Relaxed surfaces of NaMg2Zr2Hf (P-6m2)

Miller indices refer to the conventional cell with roughly a = 3.2 Å, c = 16.2 Å. A slab's termination, or an adsorbate's site, needn't be the most stable one. Unless it was free, the lattice is the bulk crystal's, which may come from another functional.

A (10-12) slab (5 Hf, 10 Mg, 5 Na and 10 Zr atoms), relaxed in r2SCAN+rVV10 with the first 10 atoms held:
30
Lattice="3.2004 0 0 0 17.1377 0 0 0 27.3034" pbc="T T F"
Mg 0 11.361 11.857
Na 1.6 14.448 11.936
Zr 0 8.248 12.745
Hf 1.6 5.581 12.81
Zr 1.6 2.614 13.748
Mg 0 16.938 13.763
Mg 1.6 10.465 14.479
Na 0 13.552 14.558
Hf 0 4.684 15.432
Zr 1.6 7.352 15.368
Hf 1.6 7.265 7.676
Zr 0 9.769 7.678
Mg 0 1.586 8.574
Zr 1.6 4.356 8.691
Na 0 15.368 8.818
Mg 1.6 12.194 9.22
Zr 1.6 9.197 10.135
Hf 0 6.533 10.171
Mg 1.6 0.625 11.136
Zr 0 3.485 11.107
Zr 0 1.665 16.434
Mg 1.6 16.034 16.399
Mg 0 9.595 17.042
Na 1.6 12.631 17.393
Hf 1.6 3.832 17.898
Zr 0 6.527 17.882
Zr 1.6 0.901 18.899
Mg 0 15.315 19.052
Mg 1.6 8.642 19.627
Na 0 11.692 20.32

A (10-13) slab (5 Hf, 10 Mg, 5 Na and 10 Zr atoms), relaxed in r2SCAN+rVV10 with the first 12 atoms held:
30
Lattice="3.2004 0 0 1.6002 18.2238 0 0 0 27.2202" pbc="T T F"
Mg 3.2 10.122 12.321
Hf 1.6 4.264 12.433
Mg 1.6 16.631 12.544
Zr 3.2 6.914 12.753
Na 1.6 13.166 12.844
Zr 1.6 1.194 12.935
Mg 1.6 8.857 14.788
Hf 3.2 3 14.899
Mg 3.2 15.366 15.01
Zr 1.6 5.649 15.219
Na 3.2 11.901 15.31
Zr 1.6 18.153 15.401
Na 1.6 16.088 7.365
Mg 3.2 1.027 7.602
Hf 1.6 6.697 7.59
Zr 3.2 9.171 7.931
Zr 1.6 3.698 8.18
Mg 1.6 11.344 9.805
Hf 3.2 5.619 9.973
Mg 3.2 17.861 10.046
Na 3.2 14.479 10.137
Zr 1.6 8.258 10.289
Zr 3.2 2.438 10.426
Hf 1.6 1.817 17.228
Mg 3.2 7.625 17.164
Mg 1.6 14.243 17.507
Zr 3.2 4.472 17.608
Zr 3.2 16.991 17.727
Na 1.6 10.437 18.217
Mg 1.6 6.426 19.517

A (11-20) slab (7 Hf, 14 Mg, 7 Na and 14 Zr atoms), relaxed in r2SCAN+rVV10:
42
Lattice="5.5432 0 0 0 16.2164 0 0 0 24.6011" pbc="T T F"
Na 5.3 0 6.677
Mg 1.893 3.215 7.431
Mg 1.893 13.002 7.431
Zr 5.528 5.883 7.679
Hf 2.136 8.108 7.708
Zr 5.528 10.334 7.679
Na 2.491 0 8.69
Mg 4.728 2.998 8.949
Mg 4.728 13.218 8.949
Zr 2.817 5.595 9.146
Zr 2.817 10.621 9.146
Hf 4.54 8.108 9.353
Na 5.302 0 10.46
Mg 1.938 2.904 10.692
Zr 0.035 5.519 10.706
Hf 1.75 8.108 10.697
Zr 0.035 10.698 10.706
Mg 1.938 13.312 10.692
Na 2.526 0 12.301
Mg 4.684 2.857 12.301
Zr 2.828 5.6 12.301
Hf 4.64 8.108 12.301
Zr 2.828 10.616 12.301
Mg 4.684 13.359 12.301
Mg 1.938 2.904 13.909
Zr 0.035 5.519 13.895
Hf 1.75 8.108 13.904
Zr 0.035 10.698 13.895
Mg 1.938 13.312 13.909
Na 5.302 0 14.142
Hf 4.54 8.108 15.249
Zr 2.817 5.595 15.455
Zr 2.817 10.621 15.455
Mg 4.728 2.998 15.652
Mg 4.728 13.218 15.652
Na 2.491 0 15.911
Zr 5.528 5.883 16.922
Hf 2.136 8.108 16.893
Zr 5.528 10.334 16.922
Mg 1.893 3.215 17.17
Mg 1.893 13.002 17.17
Na 5.3 0 17.924

A (10-14) slab (5 Hf, 10 Mg, 5 Na and 10 Zr atoms), relaxed in r2SCAN+rVV10 with the first 10 atoms held:
30
Lattice="3.2004 0 0 0 19.6439 0 0 0 25.5649" pbc="T T F"
Zr 1.6 10.324 11.201
Mg 1.6 13.562 11.176
Na 0 16.515 12.076
Mg 0 0.347 12.214
Hf 1.6 6.172 12.839
Zr 1.6 3.063 12.951
Zr 0 8.76 13.489
Mg 0 11.997 13.464
Na 1.6 14.951 14.364
Mg 1.6 18.427 14.502
Na 0 0.432 7.005
Mg 0 3.531 7.641
Hf 1.6 9.214 8.368
Zr 1.6 6.115 8.521
Mg 0 14.991 8.837
Zr 0 11.726 8.992
Na 1.6 18.109 9.528
Mg 1.6 1.854 9.895
Hf 0 7.769 10.546
Zr 0 4.59 10.615
Hf 0 4.618 15.086
Zr 0 1.444 15.276
Mg 1.6 10.48 15.655
Zr 1.6 7.164 15.828
Mg 0 17.02 16.857
Na 0 13.106 17.077
Hf 1.6 3.199 17.249
Zr 1.6 0.072 17.443
Mg 0 8.999 17.812
Zr 0 5.748 17.961

A (10-11) slab (5 Hf, 10 Mg, 5 Na and 10 Zr atoms), relaxed in r2SCAN+rVV10 with the first 11 atoms held:
30
Lattice="3.2004 0 0 1.6002 16.4516 0 0 0 28.2793" pbc="T T F"
Zr 3.2 4.591 12.12
Mg 1.6 1.815 12.583
Zr 3.2 9.526 12.964
Hf 1.6 6.903 13.453
Na 3.2 15.051 13.908
Mg 1.6 11.991 14.322
Zr 1.6 4.124 14.852
Mg 3.2 1.348 15.315
Zr 1.6 9.059 15.696
Hf 3.2 6.436 16.185
Na 1.6 14.584 16.64
Zr 3.2 10.252 7.719
Na 3.2 16.085 7.952
Hf 1.6 7.786 8.125
Mg 1.6 12.91 8.824
Zr 1.6 5.075 9.582
Mg 3.2 2.283 9.86
Zr 1.6 10.1 10.238
Hf 3.2 7.461 10.693
Na 1.6 15.57 10.943
Mg 3.2 12.532 11.612
Mg 3.2 11.546 17.01
Zr 3.2 3.629 17.659
Mg 1.6 0.897 18.008
Zr 3.2 8.632 18.312
Hf 1.6 6 18.76
Mg 1.6 10.989 19.673
Na 3.2 14.122 19.748
Zr 1.6 3.291 20.221
Mg 3.2 0.685 20.657

A (21-32) slab (10 Hf, 20 Mg, 10 Na and 20 Zr atoms), relaxed in r2SCAN+rVV10 with the first 24 atoms held:
60
Lattice="8.4674 0 0 -2.4193 16.3512 0 0 0 25.7101" pbc="T T F"
Mg 4.234 12.847 10.906
Na 2.419 15.814 10.938
Hf 1.21 7.594 11.284
Zr -0.605 10.121 11.258
Mg 6.653 2.341 11.661
Zr 4.839 5.022 11.656
Mg 1.21 12.713 11.945
Na -0.605 15.68 11.977
Hf 6.653 7.46 12.323
Zr 4.839 9.987 12.297
Mg 3.629 2.206 12.7
Zr 1.814 4.887 12.695
Mg -1.814 12.579 12.984
Na 4.839 15.546 13.015
Zr 1.814 9.853 13.336
Hf 3.629 7.325 13.362
Mg 0.605 2.072 13.739
Zr 7.258 4.753 13.734
Mg 3.629 12.445 14.023
Na 1.814 15.412 14.054
Hf 0.605 7.191 14.401
Zr -1.21 9.719 14.375
Mg 6.048 1.938 14.778
Zr 4.234 4.619 14.773
Mg 1.842 3.181 7.557
Zr 0 5.756 7.733
Zr 0.019 10.292 8.324
Na 0.223 16.073 8.271
Hf 2.056 7.958 8.408
Mg 7.347 2.932 8.486
Zr 5.442 5.546 8.626
Mg 1.835 12.914 8.838
Zr 5.457 10.266 9.24
Na 5.28 15.92 9.233
Hf 7.219 7.842 9.379
Mg 4.299 2.642 9.571
Zr 2.441 5.277 9.66
Mg -1.138 12.881 9.817
Hf 4.164 7.718 10.348
Zr 2.435 10.248 10.269
Mg 1.213 2.39 10.609
Zr -0.631 5.13 10.612
Mg 0.542 12.355 15.027
Hf 5.998 7.063 15.264
Na -1.388 15.272 15.293
Zr 4.249 9.595 15.444
Zr 1.136 4.509 15.805
Mg 3.043 1.873 15.876
Mg 6.024 12.087 16.167
Hf 3.048 6.925 16.37
Zr 1.175 9.414 16.389
Zr 6.557 4.522 16.709
Na 4.039 15.268 16.728
Mg -0.049 1.856 16.814
Mg 2.92 12.032 17.036
Hf 0.169 6.806 17.324
Zr 6.621 9.092 17.293
Na 0.623 14.886 17.763
Mg -0.045 11.56 18.108
Na 2.951 9.215 19.035

A (31-43) slab (14 Hf, 28 Mg, 14 Na and 28 Zr atoms), relaxed in r2SCAN+rVV10 with the first 36 atoms held:
84
Lattice="11.5391 0 0 -2.2191 16.3796 0 0 0 26.4802" pbc="T T F"
Zr -0.888 10.073 11.249
Zr 7.545 5.008 11.305
Na 2.219 15.73 11.277
Mg 9.32 2.304 11.438
Hf 0.888 7.522 11.404
Mg 3.994 12.741 11.37
Zr 7.545 9.965 12.01
Na -0.888 15.622 12.038
Zr 4.438 4.9 12.066
Mg 0.888 12.633 12.131
Mg 6.213 2.196 12.199
Hf 9.32 7.414 12.165
Zr 1.331 4.791 12.827
Zr 4.438 9.857 12.771
Na 7.545 15.514 12.799
Hf 6.213 7.306 12.926
Mg 9.32 12.524 12.892
Mg 3.107 2.088 12.96
Zr 1.331 9.748 13.532
Zr 9.764 4.683 13.588
Na 4.438 15.406 13.56
Mg 0 1.979 13.722
Hf 3.107 7.198 13.687
Mg 6.213 12.416 13.653
Zr 6.657 4.575 14.349
Zr 9.764 9.64 14.293
Na 1.331 15.297 14.321
Hf 0 7.089 14.448
Mg 3.107 12.308 14.414
Mg 8.432 1.871 14.483
Zr 3.55 4.467 15.11
Zr 6.657 9.532 15.054
Na -1.775 15.189 15.082
Mg 5.326 1.763 15.244
Hf 8.432 6.981 15.209
Mg 0 12.2 15.175
Mg 1.756 3.073 7.737
Zr -0.026 5.679 7.772
Mg 10.255 2.875 8.406
Zr 8.526 5.536 8.418
Zr -0.003 10.292 8.392
Na 0.378 16.024 8.38
Hf 1.998 7.904 8.617
Zr 5.252 5.47 9.102
Zr 8.538 10.274 9.064
Mg 1.845 12.857 9.091
Mg 7.126 2.78 9.167
Na 8.501 15.947 9.228
Hf 10.217 7.813 9.284
Zr 5.239 10.161 9.76
Mg -1.233 12.871 9.811
Na 5.119 15.787 9.805
Mg 4.037 2.556 9.912
Zr 2.242 5.211 9.87
Hf 7.071 7.733 10.012
Zr 2.232 10.166 10.539
Zr 10.631 5.07 10.603
Mg 7.136 12.764 10.587
Mg 0.88 2.327 10.678
Hf 3.926 7.618 10.748
Zr 0.418 4.419 15.843
Hf 5.271 6.888 15.778
Zr 3.556 9.425 15.828
Mg 8.405 12.119 15.915
Na 6.535 15.065 15.985
Mg 2.22 1.763 16.071
Zr 0.41 9.273 16.499
Zr 8.82 4.265 16.603
Hf 2.334 6.771 16.663
Mg 5.3 11.892 16.72
Mg 10.664 1.599 16.765
Zr 5.7 4.327 17.235
Na 3.484 14.987 17.151
Zr 8.851 9.172 17.318
Hf 10.591 6.676 17.359
Mg 2.145 11.786 17.4
Mg 7.521 1.626 17.492
Na 0.098 14.867 17.779
Zr 5.728 8.893 17.886
Hf 7.685 6.553 18.061
Mg -0.935 11.656 18.155
Na 8.185 14.644 18.695
Mg 7.462 11.342 18.886
Na 1.461 8.991 19.449

A (10-15) slab (5 Hf, 10 Mg, 5 Na and 10 Zr atoms), relaxed in r2SCAN+rVV10 with the first 12 atoms held:
30
Lattice="3.2004 0 0 1.6002 21.3311 0 0 0 26.4303" pbc="T T F"
Zr 3.2 4.261 11.141
Hf 3.2 7.364 11.363
Na 1.6 17.73 11.714
Mg 1.6 21.17 12.224
Zr 1.6 9.868 12.287
Mg 1.6 13.089 12.609
Zr 1.6 2.46 13.248
Hf 1.6 5.564 13.47
Na 3.2 15.929 13.821
Mg 3.2 19.37 14.331
Zr 3.2 8.067 14.394
Mg 3.2 11.288 14.716
Na 3.2 0.565 7.022
Mg 3.2 3.532 8.041
Zr 1.6 5.988 9.165
Hf 1.6 9.078 9.363
Na 3.2 19.713 9.385
Mg 1.6 1.647 10.086
Zr 3.2 11.511 10.265
Mg 3.2 14.792 10.458
Zr 3.2 0.591 15.39
Hf 3.2 3.766 15.537
Na 1.6 13.781 16.323
Zr 1.6 6.215 16.529
Mg 1.6 17.717 16.5
Mg 1.6 9.63 16.777
Zr 3.2 20.32 17.391
Hf 1.6 2.125 17.538
Zr 3.2 4.588 18.504
Mg 3.2 7.803 18.672

A (10-10) slab (5 Hf, 10 Mg, 5 Na and 10 Zr atoms), relaxed in r2SCAN+rVV10 with the first 12 atoms held:
30
Lattice="3.2004 0 0 0 16.2164 0 0 0 27.0103" pbc="T T F"
Mg 0 2.947 11.195
Hf 0 8.108 11.195
Mg 0 13.27 11.195
Na 0 0 13.043
Zr 0 5.605 13.043
Zr 0 10.612 13.043
Mg 1.6 2.947 13.967
Hf 1.6 8.108 13.967
Mg 1.6 13.27 13.967
Na 1.6 0 15.815
Zr 1.6 5.605 15.815
Zr 1.6 10.612 15.815
Na 0 0 7.006
Zr 0 5.699 7.66
Zr 0 10.518 7.66
Mg 1.6 2.976 8.394
Mg 1.6 13.24 8.394
Hf 1.6 8.108 8.541
Na 1.6 0 10.035
Zr 1.6 5.562 10.233
Zr 1.6 10.654 10.233
Hf 0 8.108 16.613
Mg 0 2.946 16.704
Mg 0 13.27 16.704
Zr 0 5.655 18.489
Zr 0 10.561 18.489
Na 0 0 18.969
Hf 1.6 8.108 19.297
Mg 1.6 3.101 19.405
Mg 1.6 13.116 19.405

A (21-33) slab (10 Hf, 20 Mg, 10 Na and 20 Zr atoms), relaxed in r2SCAN+rVV10 with the first 24 atoms held:
60
Lattice="8.4674 0 0 0.6048 16.5181 0 0 0 26.22" pbc="T T F"
Mg 4.234 12.562 11.521
Mg 6.653 2.029 11.614
Hf 1.21 7.296 11.567
Zr 7.863 9.82 11.701
Na 2.419 15.522 11.739
Zr 4.839 4.705 11.777
Mg 1.21 12.363 12.549
Mg 3.629 1.83 12.642
Hf 6.653 7.096 12.596
Zr 4.839 9.621 12.729
Zr 1.814 4.506 12.805
Na 7.863 15.322 12.767
Hf 3.629 6.897 13.624
Mg 6.653 12.164 13.578
Mg 0.605 1.631 13.671
Zr 7.258 4.307 13.834
Zr 1.814 9.421 13.758
Na 4.839 15.123 13.796
Mg 3.629 11.964 14.606
Mg 6.048 1.431 14.699
Hf 0.605 6.698 14.653
Zr 7.258 9.222 14.786
Na 1.814 14.924 14.824
Zr 4.234 4.107 14.862
Mg 1.907 3.249 7.499
Zr 8.459 5.708 7.903
Na 3.054 16.41 7.958
Mg 7.394 2.824 8.447
Hf 2.047 7.845 8.723
Zr 5.435 5.43 8.78
Zr 8.483 10.188 8.786
Na 8.38 15.915 9.119
Mg 1.845 12.842 9.428
Mg 4.326 2.483 9.519
Hf 7.208 7.67 9.682
Zr 5.45 10.092 9.681
Zr 2.447 5.089 9.812
Mg 7.321 12.657 10.446
Na 5.37 15.687 10.399
Mg 1.222 2.163 10.556
Hf 4.163 7.491 10.642
Zr 7.835 4.872 10.73
Zr 2.425 10.027 10.711
Hf 5.985 6.514 15.504
Mg 0.598 11.774 15.646
Mg 3.043 1.313 15.783
Zr 4.253 9.036 15.767
Zr 1.129 3.927 15.887
Na 7.153 14.744 16.087
Hf 3.059 6.32 16.624
Mg 8.444 1.138 16.744
Mg 6.04 11.469 16.707
Zr 6.56 3.882 16.787
Zr 1.138 8.775 16.812
Na 4.078 14.424 17.362
Hf 8.587 6.123 17.531
Zr 6.527 8.436 17.662
Mg 3.005 11.16 17.738
Na 0.805 14.04 18.494
Mg 8.38 10.79 18.671

A (31-42) slab (14 Hf, 28 Mg, 14 Na and 28 Zr atoms), relaxed in r2SCAN+rVV10 with the first 34 atoms held:
84
Lattice="11.5391 0 0 -5.3257 16.2891 0 0 0 26.1822" pbc="T T F"
Zr -0.888 10.274 11.034
Mg 3.994 12.945 11.029
Zr 7.545 5.217 11.326
Hf 0.888 7.733 11.308
Mg 9.32 2.522 11.586
Na -0.888 15.854 11.563
Zr 7.545 10.201 11.799
Mg 0.888 12.872 11.795
Zr 4.438 5.144 12.092
Hf -2.219 7.661 12.073
Na -3.994 15.781 12.328
Mg 6.213 2.45 12.351
Zr 4.438 10.129 12.564
Mg -2.219 12.799 12.56
Hf 6.213 7.588 12.838
Zr 1.331 5.072 12.857
Mg 3.107 2.377 13.116
Na 4.438 15.709 13.093
Zr 1.331 10.056 13.329
Mg 6.213 12.727 13.325
Zr 9.764 4.999 13.622
Hf 3.107 7.516 13.603
Mg 0 2.305 13.881
Na 1.331 15.636 13.858
Zr -1.775 9.984 14.095
Mg 3.107 12.654 14.091
Zr 6.657 4.927 14.387
Hf 0 7.443 14.369
Mg 8.432 2.232 14.647
Na -1.775 15.564 14.624
Zr 6.657 9.911 14.86
Mg 0 12.582 14.856
Hf 8.432 7.371 15.134
Zr 3.55 4.854 15.153
Mg 1.827 3.132 7.821
Zr -0.008 5.725 7.773
Na 0.305 16.218 7.815
Zr 0 10.354 8.171
Zr 8.537 5.598 8.416
Mg 10.302 2.94 8.511
Hf 2.006 7.984 8.506
Mg 1.832 12.97 8.732
Zr -3.006 10.369 8.846
Na -3.087 16.04 8.848
Zr 5.247 5.571 9.097
Hf -1.322 7.922 9.177
Mg 7.146 2.859 9.281
Na 5.125 15.882 9.335
Zr 5.246 10.287 9.543
Mg -1.239 13.01 9.462
Zr 2.246 5.348 9.886
Hf 7.071 7.871 9.903
Mg 4.069 2.673 10.018
Mg 7.131 12.926 10.248
Zr 2.232 10.338 10.316
Na 2.148 15.973 10.549
Zr -0.913 5.236 10.62
Hf 3.926 7.798 10.65
Mg 0.883 2.501 10.818
Mg 5.314 2.234 15.445
Na -4.985 15.479 15.526
Zr 3.565 9.846 15.61
Mg -3.144 12.538 15.587
Hf 5.272 7.311 15.701
Zr 0.434 4.85 15.884
Mg 2.218 2.183 16.261
Zr 0.4 9.719 16.316
Mg 5.3 12.343 16.399
Hf 2.344 7.246 16.612
Zr 8.814 4.725 16.652
Na 3.496 15.381 16.71
Mg 10.653 2.135 16.927
Zr -2.683 9.658 17.147
Mg 2.145 12.214 17.133
Zr 5.677 4.845 17.291
Hf -0.957 7.155 17.287
Na 0.143 15.491 17.401
Mg 7.477 2.177 17.659
Zr 5.715 9.408 17.717
Mg -0.959 12.229 17.804
Hf 7.684 7.083 18.003
Na -3.347 15.2 18.256
Mg 7.457 11.904 18.589
Na 0.908 9.577 19.407
